Relaxed surfaces of Ba4HfTi3O12 (I4mm)

Miller indices refer to the conventional cell with roughly a = 8.1 Å, c = 8.3 Å. A slab's termination, or an adsorbate's site, needn't be the most stable one. Unless it was free, the lattice is the bulk crystal's, which may come from another functional.

A (100) slab (12 Ba, 3 Hf, 36 O and 9 Ti atoms), relaxed in r2SCAN with the first 28 atoms held:
60
Lattice="8.0614 0 0 0 8.185 0 0 0 27.9035" pbc="T T F"
Ba 2.01 0.012 11.942
Ba 6.052 0.012 11.942
O 0 2.127 11.876
O 4.031 2.104 11.933
Ba 2.021 4.104 11.931
Ba 6.04 4.104 11.931
O 0 6.197 11.94
O 4.031 6.22 11.996
O 0 0.013 13.952
O 4.031 0.138 13.952
Ti 4.031 1.958 13.952
Hf 0 2.081 13.952
O 2.075 2.127 13.952
O 5.986 2.127 13.952
O 0 4.21 13.952
O 4.031 4.23 13.952
Ti 4.031 6.05 13.952
Ti 0 6.156 13.952
O 2.012 6.197 13.952
O 6.049 6.197 13.952
O 4.031 6.22 15.907
Ba 2.01 0.012 15.961
Ba 6.052 0.012 15.961
O 0 2.127 16.027
O 4.031 2.104 15.97
Ba 2.021 4.104 15.973
Ba 6.04 4.104 15.973
O 0 6.197 15.964
Ba 2.003 0.504 7.943
O 4.028 2.09 8.05
Ba 6.076 3.677 7.991
O 0.021 2.11 8.057
O 6.099 6.191 9.708
O 1.954 6.276 9.696
O 0.04 0.018 9.909
O 3.978 0.043 9.898
Ti 7.954 1.882 9.854
Ti 3.927 2.105 9.853
O 4.103 4.16 9.903
O 8.018 4.343 9.89
O 2.052 2.015 10
O 6.102 2.154 9.996
Hf 4.031 6.205 10.012
Ti 8.058 6.116 10.077
Ti 0.004 6.116 17.826
O 6.009 2.015 17.904
O 1.96 2.154 17.907
Hf 4.03 6.205 17.891
O 4.084 0.043 18.006
O 8.022 0.018 17.994
Ti 0.107 1.882 18.05
O 3.958 4.16 18
O 0.043 4.343 18.014
Ti 4.135 2.105 18.05
O 1.963 6.191 18.196
O 6.108 6.276 18.207
O 8.04 2.11 19.847
O 4.033 2.09 19.854
Ba 1.986 3.677 19.913
Ba 6.059 0.504 19.96
